Relaxed structures: I41/amd SrCu2O2(100) on I4122 CdAs2(110)

2 cells of SrCu2O2(100) on 4 of CdAs2(110), with [001] along [001]; the film is strained by +4.4% and −4.4% in the plane and +0.5% along its normal. The learned potential PET-MAD placed the film on the substrate, for up to three pairs of terminations. DFT then relaxed up to 6 Å on each side of the interface, with the rest of the substrate held and the rest of the film rigid, and the same atoms of each slab alone.

The interface (64 As, 32 Cd, 56 Cu, 56 O and 28 Sr atoms), relaxed in r2SCAN+rVV10:
236
Lattice="9.4017 0 0 0 11.3092 0 0 0 56" pbc="T T F"
Cd 0.021 11.258 7.598
Cd 4.722 11.258 7.598
As 0.635 4.64 8.937
As 5.336 4.64 8.937
As 4.064 6.673 8.934
As 8.765 6.673 8.934
As 1.862 1.122 9.066
As 6.563 1.122 9.066
As 2.836 10.188 9.079
As 7.537 10.188 9.079
Cd 3.63 2.998 10.113
Cd 8.331 2.998 10.113
Cd 1.07 8.304 10.12
Cd 5.77 8.304 10.12
As 0.577 1.075 11.142
As 5.278 1.075 11.142
As 1.734 4.602 11.107
As 6.435 4.602 11.107
As 2.966 6.702 11.107
As 7.666 6.702 11.107
As 4.131 10.235 11.152
As 8.832 10.235 11.152
Cd 2.35 0 12.886
Cd 7.051 0 12.886
Cd 0 5.655 12.886
Cd 4.701 5.655 12.886
As 4.113 1.071 14.642
As 8.814 1.071 14.642
As 2.938 4.583 14.642
As 7.639 4.583 14.642
As 1.763 6.726 14.642
As 6.464 6.726 14.642
As 0.588 10.238 14.642
As 5.288 10.238 14.642
Cd 1.175 2.827 15.713
Cd 5.876 2.827 15.713
Cd 3.526 8.482 15.713
Cd 8.226 8.482 15.713
As 2.938 1.071 16.785
As 7.639 1.071 16.785
As 4.113 4.583 16.785
As 8.814 4.583 16.785
As 0.588 6.726 16.785
As 5.288 6.726 16.785
As 1.763 10.238 16.785
As 6.464 10.238 16.785
Cd 0 0 18.541
Cd 4.701 0 18.541
Cd 2.35 5.655 18.541
Cd 7.051 5.655 18.541
As 1.763 1.071 20.297
As 6.464 1.071 20.297
As 0.588 4.583 20.297
As 5.288 4.583 20.297
As 4.113 6.726 20.297
As 8.814 6.726 20.297
As 2.938 10.238 20.297
As 7.639 10.238 20.297
Cd 3.526 2.827 21.368
Cd 8.226 2.827 21.368
Cd 1.175 8.482 21.368
Cd 5.876 8.482 21.368
As 0.588 1.071 22.439
As 5.288 1.071 22.439
As 1.763 4.583 22.439
As 6.464 4.583 22.439
As 2.938 6.726 22.439
As 7.639 6.726 22.439
As 4.113 10.238 22.439
As 8.814 10.238 22.439
Cd 4.733 5.719 24.145
Cd 0.009 5.688 24.152
Cd 2.354 11.302 24.218
Cd 7.026 11.25 24.214
As 2.906 4.614 25.792
As 7.596 4.576 25.807
As 1.795 6.799 25.844
As 6.498 6.76 25.891
As 8.79 0.954 26.018
As 4.106 1.063 26.007
As 5.272 10.232 26.05
As 0.722 10.187 26.11
Cd 1.234 2.698 26.752
Cd 6.053 2.635 27.014
Cd 8.15 8.625 27.069
Cd 3.412 8.622 27.157
As 4.237 4.546 27.854
As 8.9 4.507 27.873
As 0.569 6.753 27.965
As 5.272 6.751 28.016
As 7.76 1.002 28.243
As 2.917 1.19 28.164
As 6.409 10.299 28.221
As 1.568 10.423 28.494
Cd 2.147 5.137 29.318
Cd 7.429 5.83 29.44
Cu 3.747 2.842 29.616
Cu 2.868 8.894 29.776
Sr 4.425 11.284 30.883
O 4.355 8.665 30.959
O 4.707 3.421 31.131
Cu 1.089 10.182 31.237
Cu 1.096 1.743 31.33
Sr 6.995 2.587 31.266
O 6.925 6.445 31.346
Cu 1.04 7.418 31.31
Sr 6.926 8.943 31.291
O 6.682 0.177 31.471
O 2.193 0.316 31.538
Cu 0.923 4.541 31.463
O 2.129 5.93 31.474
Sr 4.6 5.966 31.469
O 9.298 8.809 31.495
O 9.287 3.089 31.55
Cu 3.565 3.124 32.536
Cu 3.341 8.698 32.483
Cu 8.081 5.95 32.656
Cu 7.938 0.165 32.769
O 6.899 2.991 33.938
O 2.342 3.088 33.911
O 9.261 0.129 34.028
Sr 2.263 0.277 34.013
Cu 5.712 1.601 34.019
Cu 5.768 4.415 34
O 9.245 5.583 34.008
Cu 5.777 7.283 34.039
O 2.292 8.656 33.971
O 6.91 8.704 34.004
Sr 9.304 8.826 34.043
Sr 9.303 3.01 34.089
Sr 2.208 5.893 34.121
O 4.631 5.853 34.056
Cu 5.742 10.101 34.071
O 4.596 0.181 34.242
Cu 3.477 3.018 35.336
Cu 8.116 0.253 35.429
Cu 8.083 5.857 35.385
Cu 3.461 8.65 35.356
O 2.202 0.231 36.783
Sr 4.584 0.247 36.783
O 6.931 0.434 36.785
Cu 1.051 1.644 36.785
O 4.577 2.855 36.784
Sr 6.927 3.037 36.782
O 9.307 3.062 36.785
Cu 1.062 4.468 36.784
O 2.202 5.886 36.783
Sr 4.584 5.902 36.783
O 6.931 6.089 36.785
Cu 1.051 7.298 36.785
O 4.577 8.509 36.784
Sr 6.927 8.692 36.782
O 9.307 8.717 36.785
Cu 1.062 10.123 36.784
Cu 8.105 0.229 38.145
Cu 3.404 3.056 38.147
Cu 8.105 5.884 38.145
Cu 3.404 8.71 38.147
O 9.278 0.028 39.507
Sr 2.227 0.21 39.506
O 4.607 0.235 39.508
Cu 5.763 1.641 39.507
O 6.903 3.058 39.507
Sr 9.285 3.074 39.506
O 2.23 3.261 39.508
Cu 5.752 4.471 39.508
O 9.278 5.682 39.507
Sr 2.227 5.864 39.506
O 4.607 5.889 39.508
Cu 5.763 7.295 39.507
O 6.903 8.713 39.507
Sr 9.285 8.729 39.506
O 2.23 8.916 39.508
Cu 5.752 10.126 39.508
Cu 8.104 0.228 40.87
Cu 3.405 3.056 40.868
Cu 8.104 5.883 40.87
Cu 3.405 8.711 40.868
O 2.202 0.231 42.23
Sr 4.584 0.247 42.229
O 6.931 0.434 42.231
Cu 1.051 1.644 42.231
O 4.577 2.855 42.23
Sr 6.927 3.037 42.229
O 9.307 3.062 42.231
Cu 1.062 4.468 42.23
O 2.202 5.886 42.23
Sr 4.584 5.902 42.229
O 6.931 6.089 42.231
Cu 1.051 7.298 42.231
O 4.577 8.509 42.23
Sr 6.927 8.692 42.229
O 9.307 8.717 42.231
Cu 1.062 10.123 42.23
Cu 3.398 3.02 43.592
Cu 3.398 8.675 43.592
Cu 8.044 0.242 43.66
Cu 8.044 5.896 43.66
O 4.549 0.212 45.019
Sr 2.155 0.258 44.964
Cu 5.695 1.642 45.021
O 6.868 3.045 44.955
O 2.277 3.112 44.995
Sr 9.263 3.121 44.985
Cu 5.722 4.464 45.006
Sr 2.155 5.912 44.964
O 4.549 5.867 45.019
Cu 5.695 7.296 45.021
O 6.868 8.699 44.955
O 2.277 8.767 44.995
Sr 9.263 8.775 44.985
Cu 5.722 10.119 45.006
O 9.16 0.061 45.079
O 9.16 5.716 45.079
Cu 3.688 3.105 46.203
Cu 3.688 8.759 46.203
Cu 7.956 0.252 46.459
Cu 7.956 5.907 46.459
O 2.069 0.302 47.52
O 9.235 3.125 47.514
O 2.069 5.957 47.52
O 9.235 8.78 47.514
Sr 4.469 0.176 47.729
Cu 0.915 1.684 47.702
Cu 0.935 4.551 47.71
Sr 4.469 5.83 47.729
Cu 0.915 7.339 47.702
Cu 0.935 10.206 47.71
O 6.777 0.501 47.787
Sr 6.909 2.954 47.758
O 6.777 6.155 47.787
Sr 6.909 8.608 47.758
O 4.512 3.233 47.9
O 4.512 8.888 47.9
Cu 2.716 3.081 48.397
Cu 2.716 8.736 48.397

The strained slab of I41/amd SrCu2O2(100) alone (56 Cu, 56 O and 28 Sr atoms), relaxed in r2SCAN+rVV10:
140
Lattice="9.4017 0 0 0 11.3092 0 0 0 32" pbc="T T F"
Cu 2.72 3.066 7.183
Cu 2.716 8.712 7.183
O 4.52 3.208 7.611
O 4.514 8.86 7.611
O 6.762 0.46 7.726
O 6.766 6.159 7.725
Sr 4.456 0.154 7.812
Cu 0.906 1.683 7.802
Sr 6.9 2.914 7.8
Cu 0.928 4.533 7.791
Sr 4.469 5.819 7.81
Cu 0.906 7.33 7.802
Sr 6.902 8.607 7.793
Cu 0.93 10.188 7.795
O 2.046 0.295 7.966
O 9.231 3.116 7.972
O 2.051 5.944 7.961
O 9.238 8.768 7.975
Cu 7.953 5.901 9.047
Cu 7.953 0.231 9.052
Cu 3.72 3.08 9.333
Cu 3.718 8.732 9.333
O 9.164 0.058 10.429
O 9.163 5.714 10.426
O 4.547 0.19 10.479
Cu 5.695 1.617 10.486
O 6.867 3.022 10.544
O 2.272 3.053 10.507
Sr 9.266 3.12 10.549
Cu 5.724 4.442 10.502
O 4.553 5.845 10.478
Cu 5.702 7.273 10.484
O 2.272 8.703 10.508
Sr 9.267 8.767 10.549
Cu 5.718 10.097 10.505
Sr 2.149 0.264 10.566
Sr 2.152 5.915 10.562
O 6.868 8.683 10.551
Cu 8.042 0.24 11.847
Cu 8.039 5.895 11.845
Cu 3.387 3.008 11.925
Cu 3.387 8.661 11.926
O 2.203 0.228 13.279
Sr 4.585 0.245 13.278
O 6.932 0.432 13.28
Cu 1.052 1.641 13.28
O 4.578 2.852 13.28
Sr 6.928 3.035 13.278
O 9.308 3.059 13.28
Cu 1.063 4.465 13.279
O 2.203 5.883 13.279
Sr 4.585 5.899 13.278
O 6.932 6.086 13.28
Cu 1.052 7.296 13.28
O 4.578 8.507 13.28
Sr 6.928 8.689 13.278
O 9.308 8.714 13.28
Cu 1.063 10.12 13.279
Cu 8.106 0.226 14.64
Cu 3.404 3.053 14.642
Cu 8.106 5.881 14.64
Cu 3.404 8.708 14.642
O 9.279 0.025 16.003
Sr 2.227 0.207 16.001
O 4.607 0.232 16.003
Cu 5.764 1.638 16.003
O 6.904 3.056 16.002
Sr 9.286 3.072 16.002
O 2.231 3.259 16.004
Cu 5.753 4.468 16.003
O 9.279 5.68 16.003
Sr 2.227 5.862 16.001
O 4.607 5.887 16.003
Cu 5.764 7.293 16.003
O 6.904 8.71 16.002
Sr 9.286 8.726 16.002
O 2.231 8.914 16.004
Cu 5.753 10.123 16.003
Cu 8.105 0.226 17.365
Cu 3.405 3.054 17.363
Cu 8.105 5.88 17.365
Cu 3.405 8.708 17.363
O 2.203 0.228 18.725
Sr 4.585 0.245 18.725
O 6.932 0.432 18.727
Cu 1.052 1.641 18.727
O 4.578 2.852 18.726
Sr 6.928 3.035 18.724
O 9.308 3.059 18.726
Cu 1.063 4.465 18.726
O 2.203 5.883 18.725
Sr 4.585 5.899 18.725
O 6.932 6.086 18.727
Cu 1.052 7.296 18.727
O 4.578 8.507 18.726
Sr 6.928 8.689 18.724
O 9.308 8.714 18.726
Cu 1.063 10.12 18.726
Cu 3.399 3.018 20.087
Cu 3.399 8.672 20.087
Cu 8.045 0.239 20.155
Cu 8.045 5.894 20.155
O 4.55 0.21 21.514
Sr 2.155 0.255 21.459
Cu 5.696 1.639 21.516
O 6.869 3.042 21.451
O 2.278 3.11 21.491
Sr 9.264 3.118 21.481
Cu 5.723 4.462 21.501
Sr 2.155 5.91 21.459
O 4.55 5.865 21.514
Cu 5.696 7.294 21.516
O 6.869 8.697 21.451
O 2.278 8.764 21.491
Sr 9.264 8.773 21.481
Cu 5.723 10.116 21.501
O 9.161 0.059 21.574
O 9.161 5.713 21.574
Cu 3.689 3.102 22.698
Cu 3.689 8.757 22.698
Cu 7.957 0.25 22.954
Cu 7.957 5.904 22.954
O 2.07 0.3 24.016
O 9.235 3.123 24.009
O 2.07 5.954 24.016
O 9.235 8.777 24.009
Sr 4.47 0.173 24.224
Cu 0.916 1.682 24.198
Cu 0.936 4.549 24.205
Sr 4.47 5.828 24.224
Cu 0.916 7.336 24.198
Cu 0.936 10.203 24.205
O 6.778 0.498 24.282
Sr 6.91 2.951 24.254
O 6.778 6.153 24.282
Sr 6.91 8.606 24.254
O 4.513 3.231 24.395
O 4.513 8.885 24.395
Cu 2.717 3.079 24.893
Cu 2.717 8.733 24.893
